Relaxed structures from a DFT study of these cases:
- Si on Al's site in Al3Nb (I4/mmm)
- Si on Nb's site in Al3Nb (I4/mmm)

They can include metastable forms and reference structures, such as a clean host or a free molecule. Learned potentials proposed many of the starting structures, and made any amorphous part.

A periodic cell (Al191Nb64Si), relaxed in r2SCAN:
256
Lattice="0 0 -17.1583 0 -15.3384 8.5792 -15.3384 0 8.5792" pbc="T T T"
Al -0.004 -1.912 -15.012
Al -3.834 -3.835 -12.867
Al 0 -3.835 -12.867
Nb -1.917 -1.916 -12.868
Al -7.669 0 -12.867
Al -3.835 0 -12.855
Al 0 0 -12.855
Al -0.004 -9.591 -10.726
Al -1.917 -7.671 -10.725
Al -3.835 -5.753 -10.724
Al 0 -5.753 -10.724
Al -5.752 -3.836 -10.724
Al -1.917 -3.836 -10.723
Al -7.67 -1.918 -10.724
Al -3.835 -1.919 -10.722
Al 0.001 -1.919 -10.722
Al -9.588 0 -10.724
Al -5.754 -0.001 -10.722
Al -1.917 -0.001 -10.719
Nb -0.049 -11.553 -8.579
Al -1.917 -9.586 -8.579
Nb -3.833 -7.677 -8.579
Nb -0.002 -7.677 -8.579
Al -5.752 -5.754 -8.579
Al -1.917 -5.754 -8.579
Nb -7.669 -3.835 -8.579
Nb -3.835 -3.837 -8.579
Nb 0 -3.837 -8.579
Al -9.589 -1.917 -8.579
Al -5.753 -1.919 -8.579
Al -1.917 -1.919 -8.579
Nb -7.671 0 -8.579
Nb -3.836 -0.001 -8.579
Nb 0.001 -0.001 -8.579
Al -1.917 -15.331 -6.412
Al -3.828 -13.421 -6.412
Al -0.007 -13.421 -6.412
Al -5.747 -11.508 -6.433
Al -1.917 -11.511 -6.412
Al -7.666 -9.588 -6.435
Al -3.83 -9.591 -6.433
Al -0.004 -9.591 -6.433
Al -9.586 -7.67 -6.435
Al -5.75 -7.672 -6.435
Al -1.917 -7.671 -6.434
Al -11.504 -5.751 -6.435
Al -7.669 -5.753 -6.435
Al -3.835 -5.753 -6.434
Al 0 -5.753 -6.434
Al -13.423 -3.831 -6.435
Al -9.587 -3.834 -6.435
Al -5.752 -3.836 -6.434
Al -1.917 -3.836 -6.435
Al -11.507 -1.916 -6.435
Al -7.67 -1.918 -6.434
Al -3.835 -1.919 -6.436
Al 0.001 -1.919 -6.436
Al -9.588 0 -6.434
Al -5.754 -0.001 -6.436
Al -1.917 -0.001 -6.44
Nb -5.751 -13.421 -4.289
Nb -1.917 -13.421 -4.278
Al -7.669 -11.504 -4.288
Al -3.835 -11.504 -4.276
Al 0 -11.504 -4.276
Nb -9.586 -9.587 -4.29
Nb -5.749 -9.589 -4.292
Nb -1.917 -9.587 -4.289
Al -11.504 -7.67 -4.289
Al -7.669 -7.67 -4.29
Al -3.834 -7.669 -4.288
Al 0 -7.669 -4.288
Nb -13.422 -5.752 -4.29
Nb -9.586 -5.752 -4.29
Nb -5.751 -5.752 -4.29
Nb -1.917 -5.752 -4.29
Al -11.504 -3.834 -4.29
Al -7.669 -3.834 -4.289
Al -3.834 -3.835 -4.291
Al 0 -3.835 -4.291
Nb -13.424 -1.915 -4.292
Nb -9.586 -1.917 -4.29
Nb -5.749 -1.915 -4.287
Nb -1.917 -1.916 -4.29
Al -11.504 0 -4.288
Al -7.669 0 -4.291
Al -3.835 0 -4.303
Al 0 0 -4.303
Al -11.505 -13.421 -2.146
Al -7.671 -13.421 -2.144
Al -3.836 -13.421 -2.139
Al 0.001 -13.421 -2.139
Al -13.426 -11.508 -2.147
Al -9.588 -11.503 -2.145
Al -5.754 -11.503 -2.143
Al -1.917 -11.502 -2.139
Al -11.507 -9.588 -2.144
Al -7.67 -9.586 -2.145
Al -3.835 -9.585 -2.143
Al 0.001 -9.585 -2.143
Al -13.423 -7.672 -2.144
Al -9.587 -7.67 -2.145
Al -5.752 -7.668 -2.145
Al -1.917 -7.667 -2.144
Al -11.504 -5.753 -2.145
Al -7.669 -5.751 -2.145
Al -3.835 -5.751 -2.145
Al 0 -5.751 -2.145
Al -13.421 -3.836 -2.145
Al -9.586 -3.834 -2.145
Al -5.75 -3.831 -2.144
Al -1.917 -3.833 -2.146
Al -11.503 -1.918 -2.145
Al -7.666 -1.916 -2.144
Al -3.83 -1.912 -2.147
Al -0.004 -1.912 -2.147
Al -13.419 -0.001 -2.143
Al -9.585 0 -2.145
Nb -11.511 -15.337 0
Al -13.421 -13.421 0
Al -9.588 -13.421 0
Al -5.754 -13.421 0
Al -1.917 -13.421 0
Nb -11.511 -11.506 0
Nb -7.671 -11.504 0
Nb -3.836 -11.503 0
Nb 0.001 -11.503 0
Al -13.431 -9.597 0
Al -9.589 -9.587 0
Al -5.753 -9.585 0
Al -1.917 -9.585 0
Nb -11.508 -7.673 0
Nb -7.669 -7.669 0
Nb -3.835 -7.667 0
Nb 0 -7.667 0
Al -13.421 -5.754 0
Al -9.586 -5.752 0
Al -5.752 -5.75 0
Al -1.917 -5.75 0
Nb -11.504 -3.835 0
Nb -7.665 -3.831 0
Nb -3.833 -3.827 0
Nb -0.002 -3.827 0
Al -13.42 -1.919 0
Al -9.584 -1.917 0
Al -5.741 -1.907 0
Al -1.917 -1.918 0
Nb -11.502 0 0
Al -13.426 -15.334 2.147
Al -11.505 -13.421 2.146
Al -7.671 -13.421 2.144
Al -3.836 -13.421 2.139
Al 0.001 -13.421 2.139
Al -13.426 -11.508 2.147
Al -9.588 -11.503 2.145
Al -5.754 -11.503 2.143
Al -1.917 -11.502 2.139
Al -11.507 -9.588 2.144
Al -7.67 -9.586 2.145
Al -3.835 -9.585 2.143
Al 0.001 -9.585 2.143
Al -13.423 -7.672 2.144
Al -9.587 -7.67 2.145
Al -5.752 -7.668 2.145
Al -1.917 -7.667 2.144
Al -11.504 -5.753 2.145
Al -7.669 -5.751 2.145
Al -3.835 -5.751 2.145
Al 0 -5.751 2.145
Al -13.421 -3.836 2.145
Al -9.586 -3.834 2.145
Al -5.75 -3.831 2.144
Al -1.917 -3.833 2.146
Al -11.503 -1.918 2.145
Al -7.666 -1.916 2.144
Al -3.83 -1.912 2.147
Al -13.419 -0.001 2.143
Al -9.585 0 2.145
Nb -13.422 -13.421 4.29
Nb -9.586 -13.421 4.29
Nb -5.751 -13.421 4.289
Nb -1.917 -13.421 4.278
Al -11.504 -11.504 4.291
Al -7.669 -11.504 4.288
Al -3.835 -11.504 4.276
Al 0 -11.504 4.276
Nb -13.424 -9.589 4.287
Nb -9.586 -9.587 4.29
Nb -5.749 -9.589 4.292
Nb -1.917 -9.587 4.289
Al -11.504 -7.67 4.289
Al -7.669 -7.67 4.29
Al -3.834 -7.669 4.288
Al 0 -7.669 4.288
Nb -13.422 -5.752 4.29
Nb -9.586 -5.752 4.29
Nb -5.751 -5.752 4.29
Nb -1.917 -5.752 4.29
Al -11.504 -3.834 4.29
Al -7.669 -3.834 4.289
Nb -13.424 -1.915 4.292
Nb -9.586 -1.917 4.29
Nb -5.749 -1.915 4.287
Al -11.504 0 4.288
Al -5.747 -15.334 6.433
Al -1.917 -15.331 6.412
Al -11.502 -13.421 6.435
Al -7.668 -13.421 6.434
Al -3.828 -13.421 6.412
Al -0.007 -13.421 6.412
Al -13.419 -11.503 6.436
Al -9.585 -11.503 6.434
Al -5.747 -11.508 6.433
Al -1.917 -11.511 6.412
Al -11.503 -9.586 6.434
Al -7.666 -9.588 6.435
Al -3.83 -9.591 6.433
Al -13.421 -7.668 6.434
Al -9.586 -7.67 6.435
Al -5.75 -7.672 6.435
Al -11.504 -5.751 6.435
Al -7.669 -5.753 6.435
Al -13.423 -3.831 6.435
Al -9.587 -3.834 6.435
Al -11.507 -1.916 6.435
Nb -7.662 -15.337 8.579
Nb -3.786 -15.289 8.579
Nb -0.049 -15.289 8.579
Al -13.419 -13.421 8.579
Al -9.585 -13.421 8.579
Al -5.752 -13.421 8.579
Si -1.917 -13.421 8.579
Nb -3.786 -11.553 8.579
Nb -11.502 -11.504 8.579
Nb -7.662 -11.506 8.579
Al -13.42 -9.585 8.579
Al -9.584 -9.587 8.579
Al -5.741 -9.597 8.579
Nb -11.504 -7.669 8.579
Nb -7.665 -7.673 8.579
Al -9.586 -5.752 8.579
Al -13.421 -5.75 8.579
Nb -11.508 -3.831 8.579
Al -13.431 -1.907 8.579
Al -5.747 -15.334 10.726
Al -11.502 -13.421 10.723
Al -7.668 -13.421 10.725
Al -13.419 -11.503 10.722
Al -9.585 -11.503 10.724
Al -11.503 -9.586 10.724
Al -13.421 -7.668 10.724
Nb -13.422 -13.421 12.868
Nb -9.586 -13.421 12.869
Al -11.504 -11.504 12.867
Nb -13.424 -9.589 12.871
Al -13.426 -15.334 15.012

A periodic cell (Al191Nb64Si), relaxed in r2SCAN:
256
Lattice="0 0 -17.1583 0 -15.3384 8.5792 -15.3384 0 8.5792" pbc="T T T"
Al 0 -1.919 -15.013
Al -1.918 -0.003 -15.013
Al 0 -3.835 -12.868
Nb -1.916 -1.915 -12.871
Al -3.835 0 -12.867
Al 0 -0.001 -12.865
Al 0 -9.581 -10.726
Al -1.919 -7.669 -10.723
Al -3.835 -5.752 -10.724
Al 0 -5.753 -10.724
Al -5.752 -3.835 -10.724
Al -1.917 -3.836 -10.724
Al -7.669 -1.918 -10.724
Al -3.835 -1.918 -10.724
Al 0 -1.918 -10.724
Al -9.587 -0.001 -10.725
Al -5.753 0 -10.724
Al -1.917 0 -10.724
Nb 0 -11.539 -8.613
Al -1.912 -9.594 -8.582
Nb -3.832 -7.672 -8.579
Nb 0 -7.674 -8.579
Al -5.751 -5.753 -8.579
Al -1.917 -5.753 -8.579
Nb -7.669 -3.834 -8.579
Nb -3.834 -3.834 -8.579
Nb 0 -3.834 -8.578
Al -9.587 -1.917 -8.58
Al -5.751 -1.917 -8.578
Al -1.918 -1.918 -8.581
Nb -11.508 0.001 -8.583
Nb -7.669 0 -8.58
Al -1.936 -13.421 -8.54
Al -3.839 -13.421 -6.432
Al 0 -13.421 -6.431
Al -5.753 -11.502 -6.435
Al -1.918 -11.5 -6.434
Al -7.67 -9.586 -6.434
Al -3.835 -9.586 -6.436
Al 0 -9.585 -6.434
Al -9.587 -7.669 -6.434
Al -5.752 -7.669 -6.435
Al -1.918 -7.67 -6.436
Al -11.503 -5.751 -6.434
Al -7.669 -5.752 -6.434
Al -3.835 -5.753 -6.434
Al 0 -5.753 -6.433
Al -13.42 -3.834 -6.436
Al -9.586 -3.834 -6.435
Al -5.752 -3.835 -6.434
Al -1.919 -3.836 -6.434
Al -11.503 -1.917 -6.436
Al -7.669 -1.918 -6.434
Al -3.835 -1.918 -6.433
Al 0 -1.922 -6.437
Al -13.42 -0.003 -6.434
Al -9.585 -0.001 -6.435
Al -5.751 -0.001 -6.433
Al -1.921 -0.001 -6.435
Nb -5.751 -13.421 -4.291
Nb -1.915 -13.421 -4.293
Al -7.67 -11.504 -4.29
Al -3.835 -11.504 -4.287
Al 0 -11.503 -4.286
Nb -9.589 -9.589 -4.29
Nb -5.751 -9.588 -4.29
Nb -1.916 -9.589 -4.292
Al -11.504 -7.669 -4.289
Al -7.67 -7.67 -4.289
Al -3.834 -7.67 -4.29
Al 0 -7.669 -4.288
Nb -13.422 -5.752 -4.289
Nb -9.587 -5.752 -4.29
Nb -5.751 -5.752 -4.29
Nb -1.917 -5.752 -4.289
Al -11.504 -3.834 -4.29
Al -7.668 -3.834 -4.289
Al -3.835 -3.835 -4.289
Al 0 -3.835 -4.291
Nb -13.423 -1.915 -4.292
Nb -9.587 -1.916 -4.29
Nb -5.749 -1.915 -4.29
Nb -1.916 -1.913 -4.286
Al -11.503 0 -4.287
Al -7.668 0 -4.29
Al 0 -0.019 -4.329
Al -11.498 -13.421 -2.142
Al -7.67 -13.421 -2.145
Al -3.835 -13.421 -2.145
Al 0 -13.421 -2.145
Al -13.433 -11.516 -2.145
Al -9.587 -11.503 -2.146
Al -5.753 -11.504 -2.145
Al -1.917 -11.504 -2.145
Al -11.506 -9.588 -2.145
Al -7.669 -9.586 -2.145
Al -3.835 -9.586 -2.145
Al 0 -9.586 -2.145
Al -13.42 -7.669 -2.144
Al -9.587 -7.67 -2.145
Al -5.752 -7.669 -2.145
Al -1.917 -7.668 -2.144
Al -11.503 -5.752 -2.145
Al -7.669 -5.752 -2.145
Al -3.835 -5.752 -2.145
Al 0 -5.751 -2.145
Al -13.421 -3.836 -2.144
Al -9.586 -3.835 -2.145
Al -5.751 -3.834 -2.145
Al -1.919 -3.834 -2.144
Al -11.503 -1.918 -2.145
Al -7.669 -1.918 -2.145
Al -3.833 -1.915 -2.145
Al 0 -1.923 -2.147
Al -13.421 0 -2.145
Al -9.586 0 -2.145
Al -5.752 -0.001 -2.146
Nb -3.832 -15.337 0.003
Nb 0 -15.336 0.004
Al -13.402 -13.421 0.039
Al -9.586 -13.421 0.001
Al -5.752 -13.421 -0.001
Al -1.918 -13.421 -0.004
Nb -11.508 -11.505 -0.004
Nb -7.669 -11.504 0
Nb -3.832 -11.505 0.003
Nb 0 -11.506 0.004
Al -13.427 -9.594 -0.003
Al -9.587 -9.587 -0.001
Al -5.751 -9.587 0.001
Al -1.918 -9.586 -0.002
Nb -11.506 -7.672 0
Nb -7.669 -7.67 0
Nb -3.834 -7.67 0
Nb 0 -7.67 0.001
Al -13.421 -5.753 0.001
Al -9.587 -5.753 0
Al -5.751 -5.751 0
Al -1.917 -5.751 0.001
Nb -11.505 -3.834 0
Nb -7.669 -3.834 0
Nb -3.832 -3.832 0
Nb 0 -3.83 0
Al -13.421 -1.918 -0.002
Al -9.587 -1.917 0.001
Al -5.752 -1.917 -0.001
Al -1.912 -1.91 -0.003
Nb -7.669 0 0
Nb -3.831 0.001 -0.004
Al -11.499 -13.421 2.147
Al -7.668 -13.421 2.144
Al -3.836 -13.421 2.145
Al 0 -13.421 2.141
Al -13.42 -11.5 2.145
Al -9.585 -11.502 2.144
Al -5.751 -11.503 2.146
Al -1.921 -11.503 2.145
Al -11.503 -9.586 2.143
Al -7.669 -9.586 2.145
Al -3.835 -9.586 2.147
Al 0 -9.582 2.142
Al -13.42 -7.67 2.143
Al -9.586 -7.669 2.144
Al -5.752 -7.669 2.145
Al -1.919 -7.668 2.145
Al -11.503 -5.753 2.145
Al -7.669 -5.752 2.145
Al -3.835 -5.751 2.145
Al 0 -5.751 2.146
Al -13.42 -3.836 2.145
Al -9.587 -3.835 2.145
Al -5.752 -3.834 2.144
Al -1.918 -3.834 2.143
Al -11.504 -1.918 2.147
Al -7.67 -1.918 2.145
Al -3.835 -1.917 2.143
Al -13.418 -0.001 2.145
Al -9.587 -0.001 2.146
Al -5.753 -0.001 2.144
Al -3.827 -15.333 4.292
Nb -13.423 -13.421 4.286
Nb -9.587 -13.421 4.288
Nb -5.747 -13.421 4.289
Nb -1.883 -13.421 4.324
Al -11.503 -11.504 4.292
Al -7.668 -11.504 4.289
Al -3.827 -11.509 4.292
Al 0 -11.485 4.25
Nb -13.423 -9.589 4.287
Nb -9.587 -9.588 4.289
Nb -5.749 -9.589 4.29
Nb -1.916 -9.59 4.294
Al -11.504 -7.67 4.289
Al -7.668 -7.67 4.29
Al -3.835 -7.669 4.291
Al 0 -7.668 4.288
Nb -13.422 -5.752 4.29
Nb -9.587 -5.752 4.29
Nb -5.751 -5.752 4.29
Nb -1.917 -5.752 4.29
Al -11.504 -3.835 4.291
Al -7.67 -3.834 4.29
Al -3.834 -3.834 4.289
Nb -13.422 -1.913 4.294
Nb -9.589 -1.915 4.29
Nb -5.751 -1.916 4.289
Al -7.67 0 4.289
Al -1.906 -15.327 6.434
Al -11.503 -13.421 6.434
Al -7.668 -13.421 6.434
Al -3.84 -13.421 6.437
Si 0 -13.421 6.434
Al -13.421 -11.504 6.434
Al -9.586 -11.504 6.434
Al -5.752 -11.503 6.433
Al -1.906 -11.516 6.434
Al -11.503 -9.586 6.434
Al -7.669 -9.586 6.434
Al -3.833 -9.588 6.434
Al -13.421 -7.668 6.435
Al -9.586 -7.669 6.434
Al -5.751 -7.67 6.434
Al -11.503 -5.752 6.435
Al -7.669 -5.752 6.434
Al -13.42 -3.834 6.436
Al -9.587 -3.834 6.434
Al -11.506 -1.915 6.434
Nb 0 -15.304 8.545
Nb -11.506 -15.337 8.582
Al -13.421 -13.421 8.575
Al -9.586 -13.421 8.578
Al -5.753 -13.421 8.58
Nb -11.506 -11.505 8.582
Nb -7.669 -11.504 8.579
Nb -3.831 -11.505 8.575
Al -13.421 -9.586 8.577
Al -9.587 -9.587 8.58
Al -5.752 -9.587 8.578
Nb -11.505 -7.67 8.58
Nb -7.669 -7.67 8.579
Al -13.421 -5.751 8.58
Al -9.587 -5.751 8.579
Nb -11.506 -3.832 8.579
Al -13.427 -1.91 8.577
Al -11.502 -13.421 10.724
Al -7.67 -13.421 10.723
Al -13.418 -11.503 10.724
Al -9.587 -11.503 10.725
Al -11.504 -9.586 10.726
Al -13.42 -7.668 10.725
Al -11.511 -15.333 12.871
Nb -13.456 -13.421 12.903
Nb -9.591 -13.421 12.869
Al -11.511 -11.509 12.871
Nb -13.422 -9.59 12.873
Al -13.433 -15.327 15.014

A periodic cell (Al192Nb63Si), relaxed in r2SCAN:
256
Lattice="0 0 -17.1583 0 -15.3384 8.5792 -15.3384 0 8.5792" pbc="T T T"
Si 0 0 -16.627
Al 0 -1.971 -14.973
Al -1.971 0 -14.973
Al 0 -3.843 -12.851
Nb -1.919 -1.919 -12.866
Al -3.843 0 -12.851
Al 0 0 -12.868
Al 0 -9.585 -10.733
Al -1.919 -7.669 -10.726
Al -3.835 -5.753 -10.724
Al 0 -5.756 -10.722
Al -5.753 -3.835 -10.724
Al -1.919 -3.835 -10.722
Al -7.669 -1.919 -10.726
Al -3.835 -1.919 -10.722
Al 0 -1.918 -10.717
Al -9.585 0 -10.733
Al -5.756 0 -10.722
Al -1.918 0 -10.717
Nb 0 -11.482 -8.587
Al -1.926 -9.58 -8.582
Nb -3.836 -7.667 -8.581
Nb 0 -7.677 -8.581
Al -5.752 -5.752 -8.58
Al -1.917 -5.753 -8.578
Nb -7.667 -3.836 -8.581
Nb -3.834 -3.834 -8.579
Nb 0 -3.835 -8.576
Al -9.58 -1.926 -8.582
Al -5.753 -1.917 -8.578
Al -1.918 -1.918 -8.571
Nb -11.482 0 -8.587
Nb -7.677 0 -8.581
Nb -3.835 0 -8.576
Nb 0 0 -8.57
Al -3.842 -13.412 -6.448
Al 0 -13.367 -6.394
Al -5.755 -11.501 -6.435
Al -1.926 -11.496 -6.448
Al -7.67 -9.585 -6.436
Al -3.838 -9.583 -6.435
Al 0 -9.588 -6.431
Al -9.585 -7.67 -6.436
Al -5.753 -7.669 -6.436
Al -1.919 -7.67 -6.435
Al -11.501 -5.755 -6.435
Al -7.669 -5.753 -6.436
Al -3.835 -5.752 -6.435
Al 0 -5.753 -6.433
Al -13.412 -3.842 -6.448
Al -9.583 -3.838 -6.435
Al -5.752 -3.835 -6.435
Al -1.915 -3.837 -6.431
Al -11.496 -1.926 -6.448
Al -7.67 -1.919 -6.435
Al -3.837 -1.915 -6.431
Al 0 -1.914 -6.426
Al -13.367 0 -6.394
Al -9.588 0 -6.431
Al -5.753 0 -6.433
Al -1.914 0 -6.426
Nb -5.754 -13.419 -4.288
Nb -1.919 -13.419 -4.287
Al -7.669 -11.501 -4.29
Al -3.835 -11.503 -4.29
Al 0 -11.496 -4.272
Nb -9.586 -9.586 -4.291
Nb -5.752 -9.586 -4.291
Nb -1.919 -9.585 -4.288
Al -11.501 -7.669 -4.29
Al -7.669 -7.669 -4.292
Al -3.837 -7.67 -4.29
Al 0 -7.67 -4.293
Nb -13.419 -5.754 -4.288
Nb -9.586 -5.752 -4.291
Nb -5.753 -5.753 -4.291
Nb -1.919 -5.757 -4.295
Al -11.503 -3.835 -4.29
Al -7.67 -3.837 -4.29
Al -3.834 -3.834 -4.288
Al 0 -3.837 -4.268
Nb -13.419 -1.919 -4.287
Nb -9.585 -1.919 -4.288
Nb -5.757 -1.919 -4.295
Nb -1.915 -1.915 -4.278
Al -11.496 0 -4.272
Al -7.67 0 -4.293
Al -3.837 0 -4.268
Al 0 0 -4.197
Al 0 -5.753 -2.154
Al -5.753 0 -2.154
Al -11.497 -13.411 -2.138
Al -7.669 -13.419 -2.147
Al -3.835 -13.42 -2.143
Al 0 -13.421 -2.138
Al -13.411 -11.497 -2.138
Al -9.583 -11.501 -2.147
Al -5.753 -11.503 -2.145
Al -1.919 -11.503 -2.143
Al -11.501 -9.583 -2.147
Al -7.668 -9.585 -2.146
Al -3.835 -9.586 -2.145
Al 0 -9.583 -2.143
Al -13.419 -7.669 -2.147
Al -9.585 -7.668 -2.146
Al -5.753 -7.67 -2.146
Al -1.919 -7.669 -2.147
Al -11.503 -5.753 -2.145
Al -7.67 -5.753 -2.146
Al -3.837 -5.755 -2.147
Al -13.42 -3.835 -2.143
Al -9.586 -3.835 -2.145
Al -5.755 -3.837 -2.147
Al -1.928 -3.841 -2.138
Al 0 -1.95 -2.143
Al -11.503 -1.919 -2.143
Al -7.669 -1.919 -2.147
Al -3.841 -1.928 -2.138
Al -13.421 0 -2.138
Al -9.583 0 -2.143
Al -1.95 0 -2.143
Al -13.478 -13.478 -0.003
Al -9.58 -13.412 -0.003
Al -5.753 -13.421 0.001
Al -1.918 -13.421 0.008
Nb -11.504 -11.504 -0.002
Nb -7.667 -11.502 -0.002
Nb -3.834 -11.504 0
Nb 0 -11.504 0.003
Al -13.412 -9.58 -0.003
Al -9.587 -9.587 -0.004
Al -5.752 -9.587 0
Al -1.917 -9.585 0.001
Nb -11.502 -7.667 -0.002
Nb -7.669 -7.669 -0.001
Nb -3.836 -7.671 -0.002
Nb 0 -7.662 -0.002
Al -13.421 -5.753 0.001
Al -9.587 -5.752 0
Al -5.751 -5.751 -0.004
Al -1.926 -5.759 -0.003
Nb 0 -3.857 -0.008
Nb -11.504 -3.834 0
Nb -7.671 -3.836 -0.002
Nb -3.834 -3.834 -0.002
Al -13.421 -1.918 0.008
Al -9.585 -1.917 0.001
Al -5.759 -1.926 -0.003
Al -1.861 -1.861 -0.003
Nb -11.504 0 0.003
Nb -7.662 0 -0.002
Nb -3.857 0 -0.008
Al -11.496 -13.412 2.131
Al -7.67 -13.42 2.144
Al -3.837 -13.424 2.148
Al -13.412 -11.496 2.131
Al -9.583 -11.501 2.144
Al -5.752 -11.503 2.144
Al -1.915 -11.502 2.148
Al -11.501 -9.583 2.144
Al -7.669 -9.585 2.144
Al -3.835 -9.587 2.144
Al 0 -9.586 2.146
Al -13.42 -7.67 2.144
Al -9.585 -7.669 2.144
Al -5.753 -7.67 2.144
Al -1.919 -7.668 2.144
Al -11.503 -5.752 2.144
Al -7.67 -5.753 2.144
Al -3.838 -5.755 2.144
Al 0 -5.75 2.149
Al -13.424 -3.837 2.148
Al -9.587 -3.835 2.144
Al -5.755 -3.838 2.144
Al -1.926 -3.842 2.131
Al -11.502 -1.915 2.148
Al -7.668 -1.919 2.144
Al -3.842 -1.926 2.131
Al -9.586 0 2.146
Al -5.75 0 2.149
Al 0 -13.424 2.154
Al -13.424 0 2.154
Nb -13.419 -13.419 4.292
Nb -9.585 -13.419 4.291
Nb -5.757 -13.419 4.284
Nb -1.915 -13.423 4.301
Al -11.503 -11.503 4.289
Al -7.67 -11.501 4.289
Al -3.834 -11.504 4.291
Al 0 -11.501 4.311
Nb -13.419 -9.585 4.291
Nb -9.586 -9.586 4.288
Nb -5.753 -9.586 4.288
Nb -1.919 -9.581 4.284
Al -11.501 -7.67 4.289
Al -7.669 -7.669 4.287
Al -3.837 -7.669 4.289
Al 0 -7.668 4.286
Nb -13.419 -5.757 4.284
Nb -9.586 -5.753 4.288
Nb -5.752 -5.752 4.288
Nb -1.919 -5.754 4.291
Al -11.504 -3.834 4.291
Al -7.669 -3.837 4.289
Al -3.835 -3.835 4.289
Nb -13.423 -1.915 4.301
Nb -9.581 -1.919 4.284
Nb -5.754 -1.919 4.291
Al -11.501 0 4.311
Al -7.668 0 4.286
Al -11.503 -13.42 6.436
Al -7.669 -13.419 6.432
Al -3.841 -13.411 6.441
Al 0 -13.388 6.436
Al -13.42 -11.503 6.436
Al -9.586 -11.503 6.435
Al -5.755 -11.501 6.432
Al -1.928 -11.497 6.441
Al -11.503 -9.586 6.435
Al -7.67 -9.585 6.433
Al -3.837 -9.583 6.432
Al -13.419 -7.669 6.432
Al -9.585 -7.67 6.433
Al -5.753 -7.668 6.433
Al -11.501 -5.755 6.432
Al -7.668 -5.753 6.433
Al -13.411 -3.841 6.441
Al -9.583 -3.837 6.432
Al -11.497 -1.928 6.441
Al -13.388 0 6.436
Al -1.861 -13.478 8.576
Al -13.421 -13.421 8.587
Al -9.585 -13.421 8.58
Al -5.759 -13.412 8.577
Nb -11.504 -11.504 8.579
Nb -7.671 -11.502 8.578
Nb -3.834 -11.504 8.577
Al -13.421 -9.585 8.58
Al -9.587 -9.587 8.579
Al -5.751 -9.587 8.575
Nb -11.502 -7.671 8.578
Nb -7.669 -7.669 8.578
Al -13.412 -5.759 8.577
Al -9.587 -5.751 8.575
Nb -11.504 -3.834 8.577
Al -13.478 -1.861 8.576
Al -11.502 -13.424 10.727
Al -7.668 -13.42 10.724
Al -13.424 -11.502 10.727
Al -9.587 -11.503 10.723
Al -11.503 -9.587 10.723
Al -13.42 -7.668 10.724
Nb -13.423 -13.423 12.88
Nb -9.581 -13.419 12.863
Al -11.504 -11.504 12.871
Nb -13.419 -9.581 12.863
